Relaxed structures from a DFT study of Sn on Si's site at the Si core of the basal 30° Shockley partial in SiC (P63mc)

They can include metastable forms and reference structures, such as a clean host or a free molecule. Learned potentials proposed many of the starting structures, and made any amorphous part.

The defect in the dipole's cell (C448Si447Sn), relaxed in r2SCAN:
896
Lattice="19.1785 -20.1684 -0.681 18.2296 20.1684 0.7312 0 0 12.3107" pbc="T T T"
Si 11.868 0.266 0.047
Si 20.813 -2.202 0.134
C 15.393 -0.329 0.088
C 17.283 -17.959 0.191
Si 20.84 -17.333 0.195
C 20.89 -15.443 0.248
C 20.894 -5.356 0.242
Si 19.103 -4.73 0.23
C 19.048 -2.835 0.159
C 24.423 -2.812 0.187
Si 15.49 -2.218 0.194
Si 26.198 -2.155 0.196
C 15.556 -15.435 0.284
Si 19.116 -14.809 0.259
C 19.142 -12.914 0.29
C 24.502 -12.927 0.314
Si 15.587 -12.286 0.324
Si 20.927 -12.29 0.291
C 15.594 -10.401 0.325
C 20.932 -10.399 0.302
Si 17.371 -9.771 0.302
Si 22.714 -9.765 0.323
C 17.362 -7.878 0.285
C 22.705 -7.864 0.317
Si 15.584 -7.257 0.299
Si 20.918 -7.246 0.284
C 15.562 -5.373 0.272
Si 13.782 -4.753 0.312
Si 24.468 -4.705 0.279
C 13.741 -2.861 0.276
Si 10.249 -2.316 0.337
C 13.805 -12.897 0.364
C 10.257 -10.38 0.428
C 26.288 -10.405 0.384
Si 12.038 -9.766 0.376
C 12.033 -7.886 0.356
Si 10.253 -7.28 0.418
Si 26.284 -7.215 0.392
C 10.249 -5.409 0.422
C 26.278 -5.305 0.358
Si 28.071 -9.77 0.451
C 28.066 -7.858 0.477
Si 8.479 -4.782 0.496
Si 29.896 -4.705 0.544
C 8.486 -2.904 0.536
C 31.675 -5.355 0.596
C 29.946 -2.81 0.605
Si 8.667 0.249 0.592
C 3.221 -2.845 0.666
Si 4.999 -2.221 0.65
Si 31.769 -2.211 0.689
C 5.076 -0.327 0.748
C 31.912 -0.33 0.833
Si 3.328 0.312 0.777
Si 35.43 0.318 0.836
Si 30.182 0.305 0.906
C 3.429 2.202 0.873
Si 7.052 2.788 0.938
C 8.848 2.115 0.989
C 30.391 2.161 1.014
Si 33.757 2.843 0.96
C 7.091 4.685 0.996
Si 5.304 5.338 0.964
Si 7.112 7.86 1.04
Si 10.698 5.297 1.122
Si 32.021 5.378 1.068
C 10.69 7.211 1.124
Sn 28.489 2.988 1.163
C 28.486 5.046 1.164
Si 26.686 5.471 1.242
C 26.688 7.337 1.234
Si 12.472 7.852 1.206
Si 28.488 7.915 1.174
C 12.465 9.752 1.216
Si 24.925 10.405 1.228
C 24.928 12.285 1.224
Si 12.473 12.919 1.248
C 24.999 2.243 1.316
C 12.497 4.684 1.259
C 23.181 4.751 1.323
Si 16.076 5.349 1.328
Si 21.402 5.371 1.343
C 16.052 7.245 1.284
C 21.383 7.264 1.31
Si 17.827 7.875 1.305
Si 23.152 7.897 1.285
C 17.818 9.764 1.293
C 23.149 9.777 1.266
Si 14.249 10.388 1.262
Si 19.597 10.398 1.293
C 14.254 12.288 1.282
C 19.604 12.292 1.3
Si 17.828 12.913 1.308
Si 23.158 12.911 1.27
C 17.854 14.803 1.339
C 23.174 14.793 1.301
Si 16.083 15.434 1.338
Si 21.41 15.431 1.337
Si 25.066 0.338 1.435
C 14.339 2.19 1.423
C 19.701 2.215 1.429
Si 12.523 2.786 1.354
Si 17.914 2.837 1.428
Si 23.22 2.861 1.372
C 17.863 4.726 1.359
C 16.136 17.33 1.399
Si 17.926 17.961 1.416
C 23.333 -0.304 1.526
Si 19.802 0.319 1.535
C 18.01 19.857 1.494
C 18.055 -0.322 1.575
Si 14.451 0.299 1.601
C 19.938 -17.96 1.72
Si 18.176 -17.33 1.74
C 16.392 -2.845 1.733
C 21.723 -2.827 1.696
Si 18.147 -2.21 1.687
Si 23.494 -2.189 1.69
C 12.662 -0.35 1.695
C 18.219 -15.44 1.793
Si 16.45 -14.805 1.823
Si 21.795 -14.815 1.797
C 21.82 -12.917 1.828
Si 18.254 -12.29 1.834
C 18.261 -10.402 1.84
Si 20.039 -9.769 1.838
C 14.696 -7.875 1.847
C 20.03 -7.873 1.825
Si 18.248 -7.253 1.817
C 18.224 -5.365 1.781
C 23.577 -5.342 1.82
Si 16.44 -4.738 1.793
Si 21.779 -4.722 1.776
C 27.203 -2.73 1.817
Si 12.828 -2.232 1.808
C 16.473 -12.912 1.854
Si 12.932 -12.258 1.917
Si 23.607 -12.295 1.85
C 12.933 -10.385 1.907
C 23.61 -10.398 1.869
Si 14.706 -9.765 1.867
Si 25.394 -9.762 1.914
C 25.387 -7.851 1.92
Si 12.914 -7.262 1.884
Si 23.596 -7.235 1.861
C 12.894 -5.376 1.867
Si 11.113 -4.755 1.944
Si 27.189 -4.661 1.904
Si 9.363 -9.766 1.976
C 9.362 -7.892 1.963
Si 7.588 -7.272 2.023
Si 28.965 -7.228 2.034
C 7.597 -5.397 2.046
C 11.066 -2.829 1.951
C 28.975 -5.323 2.051
Si 5.838 -4.748 2.105
Si 7.665 -2.257 2.117
Si 29.052 -2.168 2.143
Si 32.584 -4.73 2.162
C 5.876 -2.855 2.163
C 32.639 -2.836 2.232
Si 2.35 -2.209 2.216
C 7.827 -0.366 2.195
Si 34.437 -2.206 2.267
C 2.424 -0.314 2.293
Si 0.672 0.318 2.316
Si 6.027 0.288 2.277
C 29.273 -0.297 2.447
C 34.534 -0.312 2.366
Si 32.778 0.322 2.402
Si 27.608 0.507 2.369
C 6.127 2.175 2.445
Si 4.347 2.82 2.429
C 32.887 2.214 2.509
C 4.396 4.713 2.487
Si 9.781 2.728 2.62
Si 31.144 2.85 2.576
C 9.791 4.646 2.625
C 31.126 4.749 2.611
Si 8.001 5.309 2.559
C 8.008 7.221 2.585
Si 29.383 5.47 2.713
C 29.387 7.335 2.721
Si 9.793 7.849 2.653
C 9.787 9.754 2.68
Si 11.569 10.39 2.746
C 25.828 4.789 2.799
Si 13.395 5.329 2.8
Si 24.052 5.396 2.848
C 13.375 7.23 2.76
C 24.04 7.283 2.823
Si 15.154 7.865 2.811
Si 20.492 7.884 2.846
Si 25.81 7.92 2.782
C 15.144 9.758 2.807
C 20.486 9.77 2.83
C 25.812 9.79 2.764
Si 16.926 10.393 2.829
Si 22.262 10.403 2.81
C 11.57 12.297 2.772
C 16.933 12.289 2.842
C 22.268 12.291 2.812
Si 15.154 12.912 2.831
Si 20.495 12.914 2.839
C 11.606 2.136 2.896
C 22.351 2.227 2.931
C 27.529 2.273 2.876
Si 25.813 2.905 2.857
C 15.19 4.713 2.868
C 20.525 4.735 2.894
Si 18.743 5.36 2.89
C 18.72 7.255 2.85
C 15.181 14.803 2.862
C 20.517 14.801 2.87
Si 18.75 15.434 2.888
C 18.797 17.328 2.945
C 26.028 -0.281 2.993
Si 22.44 0.331 3.047
C 17.035 2.206 2.976
Si 15.237 2.824 2.95
Si 20.572 2.846 2.953
C 15.402 -0.334 3.132
C 20.694 -0.314 3.094
Si 17.147 0.31 3.089
C 19.046 -2.835 3.24
Si 20.81 -2.201 3.215
C 17.288 -17.958 3.274
Si 20.842 -17.333 3.271
C 20.891 -15.443 3.326
Si 19.117 -14.809 3.337
C 15.563 -5.374 3.347
C 20.893 -5.356 3.322
Si 19.102 -4.73 3.309
C 13.742 -2.865 3.333
C 24.437 -2.801 3.263
Si 15.49 -2.221 3.259
Si 26.223 -2.137 3.282
Si 11.791 0.256 3.295
C 15.559 -15.434 3.363
C 13.811 -12.901 3.442
C 19.143 -12.914 3.368
C 24.5 -12.924 3.391
Si 15.589 -12.286 3.401
Si 20.927 -12.29 3.368
C 15.594 -10.402 3.399
C 20.932 -10.399 3.38
Si 17.371 -9.771 3.379
Si 22.714 -9.765 3.402
C 12.033 -7.887 3.434
C 17.362 -7.879 3.361
C 22.704 -7.865 3.396
Si 15.584 -7.259 3.376
Si 20.917 -7.246 3.363
C 26.28 -5.304 3.435
Si 13.783 -4.756 3.385
Si 24.473 -4.699 3.356
C 10.254 -10.376 3.51
C 26.288 -10.405 3.462
Si 12.037 -9.767 3.453
Si 28.071 -9.77 3.528
Si 10.252 -7.282 3.486
Si 26.284 -7.215 3.469
C 10.248 -5.412 3.492
C 28.066 -7.858 3.554
Si 8.476 -4.788 3.585
Si 29.893 -4.704 3.626
C 8.474 -2.915 3.646
Si 10.229 -2.314 3.598
C 31.672 -5.355 3.676
C 3.221 -2.844 3.737
C 29.936 -2.806 3.694
Si 5 -2.22 3.72
Si 31.75 -2.191 3.773
C 5.085 -0.326 3.792
Si 3.332 0.312 3.834
Si 8.594 0.264 3.841
C 31.863 -0.295 3.928
Si 35.432 0.319 3.916
C 3.432 2.202 3.948
Si 30.103 0.35 4.001
Si 7.038 2.803 4.023
Si 33.763 2.845 4.046
Si 5.301 5.343 4.043
C 8.813 2.139 4.086
C 30.21 2.241 4.104
C 7.083 4.695 4.075
Si 32.024 5.375 4.145
Si 7.112 7.859 4.118
C 10.218 -0.505 4.16
C 28.487 4.803 4.243
Si 10.7 5.297 4.197
C 10.69 7.211 4.2
Si 28.471 2.918 4.277
C 12.502 4.688 4.33
Si 26.711 5.418 4.32
C 26.71 7.301 4.309
Si 12.473 7.852 4.283
Si 28.487 7.925 4.258
C 12.465 9.752 4.294
C 23.149 9.778 4.344
Si 14.249 10.388 4.339
Si 24.924 10.407 4.308
C 24.928 12.287 4.302
Si 12.472 12.92 4.326
Si 23.158 12.911 4.346
C 24.967 2.255 4.411
Si 12.536 2.797 4.425
C 17.862 4.725 4.437
C 23.177 4.753 4.402
Si 16.074 5.348 4.406
Si 21.401 5.373 4.421
C 16.051 7.245 4.362
C 21.381 7.265 4.388
Si 17.827 7.875 4.382
Si 23.151 7.898 4.363
C 17.818 9.764 4.37
Si 19.596 10.398 4.37
C 14.253 12.289 4.36
C 19.604 12.292 4.378
Si 17.828 12.913 4.386
C 17.854 14.803 4.418
C 23.174 14.794 4.374
Si 16.083 15.435 4.417
Si 21.41 15.432 4.412
Si 25.1 0.36 4.501
C 14.355 2.192 4.495
C 19.699 2.214 4.507
Si 17.911 2.835 4.506
Si 23.205 2.863 4.457
C 16.137 17.33 4.478
Si 17.926 17.962 4.495
C 23.353 -0.295 4.589
Si 19.793 0.319 4.615
C 18.01 19.857 4.575
C 18.037 -0.321 4.656
Si 14.535 0.298 4.663
C 19.942 -17.961 4.799
Si 18.179 -17.33 4.819
C 16.381 -2.842 4.812
C 21.728 -2.824 4.772
Si 18.14 -2.209 4.765
Si 23.499 -2.18 4.763
C 12.846 -0.365 4.751
C 18.22 -15.44 4.871
Si 16.451 -14.804 4.902
Si 21.792 -14.811 4.875
C 16.473 -12.911 4.933
C 21.819 -12.914 4.906
Si 18.254 -12.289 4.912
Si 23.607 -12.295 4.929
C 18.26 -10.401 4.917
C 23.61 -10.398 4.947
Si 14.708 -9.775 4.944
Si 20.039 -9.769 4.916
C 14.706 -7.892 4.924
C 20.029 -7.873 4.903
Si 18.246 -7.253 4.895
Si 23.596 -7.234 4.938
C 12.928 -5.416 4.945
C 18.221 -5.364 4.859
C 23.58 -5.34 4.896
Si 16.435 -4.737 4.872
Si 21.781 -4.72 4.853
C 27.194 -2.736 4.898
Si 12.873 -2.259 4.882
Si 12.926 -12.271 4.991
C 12.929 -10.393 4.984
Si 25.394 -9.761 4.992
C 9.363 -7.884 5.042
C 25.387 -7.85 4.998
Si 12.93 -7.283 4.961
Si 11.154 -4.835 5.018
Si 27.187 -4.662 4.983
C 11.167 -3.006 5.021
Si 9.363 -9.763 5.056
Si 7.587 -7.273 5.103
Si 28.964 -7.228 5.112
C 7.59 -5.402 5.126
C 28.972 -5.324 5.13
Si 5.828 -4.754 5.184
Si 32.583 -4.725 5.236
C 5.844 -2.868 5.243
Si 7.602 -2.249 5.199
Si 29.02 -2.149 5.222
C 32.638 -2.829 5.303
Si 2.357 -2.209 5.293
Si 34.436 -2.203 5.342
C 7.616 -0.356 5.295
C 2.442 -0.314 5.37
C 34.531 -0.307 5.439
Si 0.68 0.317 5.393
Si 5.93 0.304 5.368
C 29.16 -0.261 5.513
Si 32.777 0.33 5.469
C 6.104 2.189 5.525
Si 4.337 2.832 5.51
C 32.856 2.221 5.572
Si 31.103 2.865 5.638
C 4.39 4.721 5.565
Si 8.003 5.31 5.636
Si 9.8 2.741 5.687
C 9.797 4.653 5.702
C 31.129 4.754 5.69
C 8.008 7.221 5.662
Si 9.793 7.848 5.731
C 27.587 2.375 5.811
Si 29.373 5.425 5.764
C 13.373 7.228 5.839
C 29.378 7.302 5.779
C 9.787 9.754 5.757
C 25.815 9.783 5.837
Si 11.569 10.391 5.823
C 10.244 -0.514 5.899
Si 25.829 2.927 5.908
C 15.188 4.713 5.948
C 25.82 4.798 5.879
Si 13.392 5.326 5.88
Si 24.048 5.4 5.924
C 18.72 7.255 5.928
C 24.041 7.285 5.899
Si 15.153 7.864 5.889
Si 20.492 7.885 5.924
Si 25.817 7.907 5.855
C 15.143 9.758 5.884
C 20.485 9.771 5.908
Si 16.925 10.393 5.907
Si 22.261 10.404 5.888
C 11.569 12.298 5.85
C 16.932 12.29 5.92
C 22.268 12.293 5.889
Si 15.153 12.913 5.908
Si 20.496 12.915 5.917
C 15.179 14.805 5.94
C 20.519 14.802 5.948
C 25.943 -0.286 6.048
C 11.637 2.155 5.956
C 22.344 2.227 6.013
Si 15.233 2.823 6.031
Si 20.568 2.846 6.033
C 20.524 4.735 5.972
Si 18.743 5.361 5.968
Si 18.751 15.436 5.966
C 18.801 17.33 6.023
Si 22.449 0.333 6.116
Si 27.587 0.552 6.145
C 17.031 2.206 6.057
C 15.392 -0.33 6.243
C 20.701 -0.314 6.167
Si 11.868 0.266 6.202
Si 17.142 0.311 6.187
C 17.276 -17.957 6.346
C 19.048 -2.835 6.315
C 24.428 -2.802 6.342
Si 15.489 -2.218 6.349
Si 20.813 -2.201 6.29
Si 20.842 -17.332 6.35
C 15.556 -15.434 6.44
C 20.891 -15.442 6.404
Si 19.117 -14.808 6.415
C 19.143 -12.913 6.446
Si 20.927 -12.29 6.447
C 17.362 -7.879 6.44
Si 20.918 -7.245 6.44
C 15.561 -5.374 6.427
C 20.895 -5.355 6.399
Si 19.103 -4.73 6.385
Si 24.471 -4.699 6.434
C 13.741 -2.861 6.432
Si 26.205 -2.139 6.353
C 13.807 -12.901 6.519
C 24.502 -12.927 6.469
Si 15.587 -12.286 6.48
C 15.593 -10.402 6.48
C 20.933 -10.399 6.458
C 26.288 -10.405 6.54
Si 12.036 -9.771 6.531
Si 17.37 -9.771 6.457
Si 22.714 -9.764 6.479
C 12.033 -7.889 6.512
C 22.705 -7.863 6.474
Si 15.582 -7.259 6.454
Si 26.284 -7.214 6.548
C 26.279 -5.302 6.515
Si 13.781 -4.754 6.467
Si 10.25 -2.316 6.493
C 10.256 -10.387 6.583
Si 28.071 -9.769 6.606
C 28.066 -7.857 6.632
Si 10.252 -7.28 6.573
C 10.25 -5.409 6.577
Si 8.479 -4.781 6.651
Si 29.894 -4.7 6.698
C 8.486 -2.904 6.691
Si 8.668 0.249 6.747
C 31.673 -5.352 6.752
C 3.221 -2.845 6.821
C 29.939 -2.802 6.758
Si 4.999 -2.221 6.806
Si 31.754 -2.192 6.844
C 5.076 -0.327 6.904
Si 3.329 0.313 6.932
C 31.882 -0.297 6.99
Si 35.425 0.32 6.991
C 3.431 2.203 7.029
Si 30.143 0.345 7.064
C 8.848 2.115 7.145
Si 7.052 2.788 7.093
Si 33.746 2.845 7.115
Si 5.305 5.338 7.12
C 30.206 2.245 7.178
C 7.091 4.685 7.151
Si 32.021 5.376 7.224
Si 7.112 7.86 7.196
Si 28.482 2.978 7.301
C 28.493 4.833 7.32
Si 10.698 5.297 7.278
C 10.69 7.211 7.279
Si 28.487 7.908 7.329
C 12.497 4.684 7.414
Si 26.709 5.422 7.397
C 16.051 7.246 7.439
C 26.708 7.3 7.388
Si 12.472 7.852 7.361
Si 23.153 7.897 7.44
C 12.464 9.752 7.371
C 17.817 9.765 7.448
C 23.148 9.777 7.422
Si 14.248 10.389 7.417
Si 19.596 10.399 7.448
Si 24.925 10.402 7.384
C 14.253 12.289 7.437
C 24.928 12.283 7.379
Si 12.472 12.921 7.403
Si 23.158 12.91 7.425
C 24.987 2.251 7.473
Si 12.523 2.786 7.51
Si 23.213 2.863 7.529
C 17.862 4.726 7.514
C 23.179 4.752 7.478
Si 16.075 5.35 7.483
Si 21.401 5.372 7.499
C 21.382 7.265 7.465
Si 17.826 7.876 7.46
C 19.603 12.292 7.455
Si 17.827 12.914 7.464
C 17.853 14.804 7.494
C 23.174 14.793 7.456
Si 16.082 15.437 7.494
Si 21.41 15.431 7.492
Si 25.068 0.352 7.594
C 14.339 2.19 7.578
C 19.695 2.215 7.584
Si 17.911 2.837 7.583
C 16.134 17.333 7.554
Si 17.924 17.963 7.572
C 18.006 19.858 7.65
C 18.054 -0.323 7.731
C 23.337 -0.299 7.683
Si 19.8 0.319 7.691
Si 18.147 -2.211 7.842
Si 23.498 -2.183 7.846
C 12.662 -0.35 7.85
Si 14.45 0.299 7.756
C 19.939 -17.959 7.873
Si 18.176 -17.329 7.891
C 18.219 -15.439 7.947
C 18.224 -5.365 7.936
Si 16.44 -4.738 7.948
Si 21.78 -4.72 7.931
C 16.391 -2.846 7.888
C 21.726 -2.824 7.852
Si 16.451 -14.804 7.978
Si 21.795 -14.815 7.952
C 16.474 -12.911 8.009
C 21.82 -12.916 7.983
Si 18.254 -12.289 7.989
Si 23.607 -12.294 8.006
C 18.261 -10.401 7.995
C 23.61 -10.398 8.024
Si 14.703 -9.769 8.022
Si 20.039 -9.768 7.993
C 14.694 -7.879 8.002
C 20.03 -7.873 7.98
Si 12.913 -7.263 8.038
Si 18.247 -7.253 7.972
Si 23.596 -7.232 8.017
C 12.894 -5.377 8.023
C 23.58 -5.336 7.976
C 27.205 -2.722 7.972
Si 12.827 -2.232 7.963
Si 12.926 -12.272 8.069
C 12.928 -10.394 8.062
Si 9.362 -9.767 8.129
Si 25.394 -9.761 8.069
C 9.361 -7.892 8.116
C 25.387 -7.85 8.076
Si 11.114 -4.755 8.099
Si 27.19 -4.656 8.06
C 11.066 -2.829 8.107
Si 7.588 -7.272 8.177
Si 28.965 -7.226 8.189
C 7.598 -5.397 8.2
C 28.975 -5.32 8.206
Si 5.838 -4.748 8.261
Si 32.582 -4.724 8.314
C 5.877 -2.855 8.319
Si 7.665 -2.257 8.273
Si 29.052 -2.161 8.299
C 32.634 -2.827 8.381
Si 2.35 -2.209 8.37
Si 34.434 -2.203 8.421
C 7.828 -0.366 8.351
C 2.424 -0.314 8.448
Si 6.027 0.288 8.432
C 34.525 -0.307 8.519
Si 0.672 0.318 8.47
Si 27.634 0.548 8.501
C 29.276 -0.293 8.61
Si 32.766 0.328 8.555
C 6.128 2.175 8.6
C 32.852 2.219 8.648
Si 4.347 2.82 8.585
C 4.396 4.713 8.643
Si 31.099 2.861 8.718
Si 8.001 5.309 8.715
C 8.008 7.221 8.74
C 27.616 2.371 8.835
Si 9.781 2.728 8.775
C 9.791 4.646 8.781
C 31.128 4.752 8.769
Si 9.793 7.849 8.808
C 9.787 9.754 8.835
Si 29.372 5.422 8.851
C 13.375 7.23 8.916
C 29.377 7.3 8.859
Si 25.817 7.906 8.933
C 25.814 9.781 8.914
Si 11.569 10.391 8.901
C 11.569 12.298 8.927
Si 25.844 2.916 8.978
C 15.189 4.714 9.023
C 20.523 4.736 9.049
C 25.826 4.792 8.955
Si 13.394 5.329 8.955
Si 18.742 5.361 9.045
Si 24.052 5.397 9.001
C 18.719 7.255 9.005
C 24.042 7.283 8.977
Si 15.153 7.865 8.966
Si 20.491 7.885 9.001
C 15.144 9.758 8.962
C 20.485 9.77 8.985
Si 16.925 10.393 8.984
Si 22.261 10.403 8.965
C 16.932 12.29 8.998
C 22.267 12.291 8.967
Si 15.153 12.914 8.986
Si 20.495 12.915 8.994
C 15.179 14.806 9.017
C 20.517 14.801 9.025
Si 18.75 15.435 9.043
C 26.052 -0.247 9.147
C 11.607 2.136 9.052
C 17.033 2.206 9.132
C 22.338 2.228 9.081
Si 15.236 2.824 9.106
Si 20.565 2.847 9.106
C 18.797 17.329 9.1
C 20.692 -0.314 9.248
Si 17.146 0.31 9.245
Si 22.437 0.333 9.201
C 15.401 -0.334 9.287
C 17.285 -17.958 9.418
Si 20.841 -17.333 9.425
C 19.046 -2.835 9.395
C 24.446 -2.789 9.418
Si 15.49 -2.222 9.414
Si 20.81 -2.201 9.369
Si 26.235 -2.119 9.437
C 15.558 -15.434 9.516
C 20.891 -15.443 9.481
Si 19.117 -14.809 9.491
C 19.143 -12.914 9.523
C 24.5 -12.924 9.547
Si 20.927 -12.29 9.524
C 20.932 -10.399 9.535
Si 17.37 -9.771 9.534
C 17.362 -7.879 9.516
Si 15.583 -7.259 9.531
Si 20.917 -7.246 9.517
C 15.562 -5.374 9.502
C 20.894 -5.355 9.477
Si 13.783 -4.756 9.54
Si 19.102 -4.73 9.464
Si 24.478 -4.692 9.512
C 13.741 -2.865 9.488
Si 11.791 0.256 9.451
C 13.81 -12.9 9.596
Si 15.589 -12.286 9.555
C 15.594 -10.401 9.555
C 26.288 -10.405 9.617
Si 12.037 -9.767 9.606
Si 22.714 -9.765 9.556
C 12.033 -7.887 9.589
C 22.704 -7.865 9.55
Si 10.252 -7.282 9.641
Si 26.284 -7.214 9.624
C 10.248 -5.412 9.647
C 26.281 -5.302 9.59
C 10.254 -10.376 9.658
Si 28.071 -9.769 9.683
C 28.067 -7.857 9.709
Si 8.476 -4.788 9.74
C 31.673 -5.355 9.829
Si 29.894 -4.704 9.781
C 8.474 -2.915 9.802
C 29.938 -2.807 9.848
Si 10.229 -2.314 9.753
C 3.221 -2.844 9.892
Si 5 -2.22 9.875
Si 31.752 -2.192 9.929
C 5.085 -0.326 9.947
Si 3.332 0.312 9.989
Si 8.594 0.264 9.996
C 31.866 -0.297 10.087
Si 35.432 0.319 10.067
C 3.432 2.202 10.103
Si 30.106 0.347 10.161
C 8.813 2.139 10.241
Si 7.038 2.803 10.178
Si 33.76 2.844 10.184
C 7.083 4.695 10.231
Si 5.301 5.343 10.198
C 10.218 -0.505 10.316
C 30.211 2.238 10.262
Si 28.472 2.918 10.347
Si 32.023 5.376 10.301
Si 7.112 7.86 10.273
C 28.487 4.801 10.405
Si 10.7 5.297 10.352
C 10.69 7.211 10.355
Si 12.473 7.852 10.439
Si 28.487 7.924 10.4
C 12.465 9.752 10.449
C 24.961 2.257 10.529
C 12.502 4.688 10.485
Si 26.712 5.418 10.475
C 16.051 7.245 10.517
C 21.381 7.266 10.542
C 26.711 7.3 10.467
Si 17.827 7.875 10.538
Si 23.151 7.897 10.516
C 17.817 9.764 10.526
C 23.149 9.778 10.498
Si 14.249 10.388 10.495
Si 19.596 10.398 10.526
Si 24.924 10.407 10.458
C 14.253 12.289 10.515
C 19.604 12.292 10.533
C 24.928 12.287 10.454
Si 12.472 12.92 10.481
Si 17.828 12.914 10.542
Si 23.158 12.911 10.5
C 23.174 14.794 10.529
Si 12.536 2.797 10.581
Si 23.202 2.864 10.595
C 17.862 4.725 10.592
C 23.176 4.753 10.554
Si 16.074 5.348 10.562
Si 21.4 5.374 10.575
C 17.854 14.803 10.572
Si 16.083 15.435 10.571
Si 21.41 15.432 10.567
C 16.137 17.33 10.63
Si 17.926 17.962 10.649
C 23.353 -0.294 10.742
Si 25.101 0.364 10.65
C 14.355 2.192 10.65
C 19.698 2.214 10.663
Si 17.911 2.835 10.662
C 18.01 19.857 10.727
C 18.037 -0.321 10.811
Si 14.535 0.298 10.818
Si 19.792 0.319 10.77
C 21.729 -2.823 10.926
Si 18.14 -2.209 10.92
Si 23.5 -2.178 10.918
C 12.846 -0.365 10.906
C 19.941 -17.961 10.952
Si 18.177 -17.331 10.97
C 18.22 -15.44 11.025
Si 21.791 -14.812 11.031
Si 18.246 -7.252 11.05
C 18.221 -5.364 11.014
C 23.58 -5.339 11.048
Si 16.435 -4.736 11.027
Si 21.781 -4.719 11.007
C 16.381 -2.842 10.967
Si 12.873 -2.259 11.037
Si 16.45 -14.805 11.056
C 16.472 -12.911 11.087
C 21.818 -12.914 11.061
Si 12.932 -12.257 11.142
Si 18.253 -12.29 11.067
Si 23.607 -12.295 11.084
C 12.934 -10.383 11.139
C 18.26 -10.401 11.072
C 23.61 -10.398 11.102
Si 14.711 -9.77 11.1
Si 20.039 -9.769 11.071
Si 25.394 -9.762 11.147
C 14.707 -7.888 11.08
C 20.029 -7.873 11.058
Si 12.931 -7.282 11.116
Si 23.597 -7.234 11.092
C 12.928 -5.415 11.1
Si 27.188 -4.663 11.137
C 27.198 -2.738 11.053
Si 9.365 -9.762 11.208
C 9.364 -7.884 11.196
C 25.387 -7.85 11.153
Si 11.154 -4.835 11.173
C 11.167 -3.006 11.176
Si 7.587 -7.274 11.256
Si 28.965 -7.229 11.267
C 7.59 -5.402 11.281
C 28.974 -5.326 11.285
Si 5.828 -4.754 11.339
Si 32.586 -4.731 11.39
C 5.844 -2.868 11.398
Si 2.357 -2.209 11.448
Si 7.602 -2.249 11.354
Si 29.027 -2.158 11.379
C 32.644 -2.838 11.454
Si 34.44 -2.206 11.496
C 7.615 -0.356 11.451
C 2.442 -0.314 11.524
Si 0.68 0.316 11.547
Si 5.93 0.304 11.524
C 34.541 -0.312 11.592
Si 32.79 0.322 11.622
C 29.17 -0.275 11.676
C 6.103 2.189 11.68
C 32.886 2.215 11.712
Si 4.336 2.832 11.665
C 4.39 4.721 11.721
C 27.505 2.282 11.778
Si 9.8 2.741 11.842
Si 31.144 2.854 11.776
C 31.127 4.752 11.847
Si 8.003 5.31 11.791
C 8.008 7.221 11.818
C 9.797 4.653 11.858
Si 29.382 5.471 11.902
C 29.388 7.335 11.918
Si 9.793 7.848 11.886
C 9.787 9.754 11.912
Si 25.807 2.916 12.029
C 25.824 4.795 12.035
Si 13.392 5.326 12.036
C 13.373 7.228 11.995
Si 15.153 7.864 12.044
Si 25.81 7.921 12.006
C 15.143 9.757 12.04
C 25.813 9.792 11.988
Si 11.57 10.39 11.979
Si 22.262 10.404 12.043
C 11.57 12.297 12.005
C 22.269 12.293 12.044
C 10.244 -0.514 12.055
C 11.637 2.155 12.111
C 15.188 4.713 12.104
C 20.526 4.735 12.127
Si 18.744 5.36 12.123
Si 24.049 5.399 12.076
C 18.72 7.255 12.083
C 24.04 7.285 12.053
Si 20.493 7.884 12.079
C 20.486 9.77 12.063
Si 16.925 10.392 12.062
C 16.933 12.288 12.075
Si 15.154 12.911 12.063
Si 20.496 12.915 12.072
C 15.182 14.802 12.094
C 20.519 14.802 12.103
Si 18.751 15.435 12.12
C 25.929 -0.313 12.197
C 17.032 2.206 12.213
C 22.353 2.228 12.163
Si 15.233 2.823 12.187
Si 20.573 2.846 12.186
C 18.801 17.33 12.178
C 20.701 -0.314 12.321
Si 17.142 0.311 12.342
Si 22.45 0.332 12.269
Si 27.57 0.514 12.28
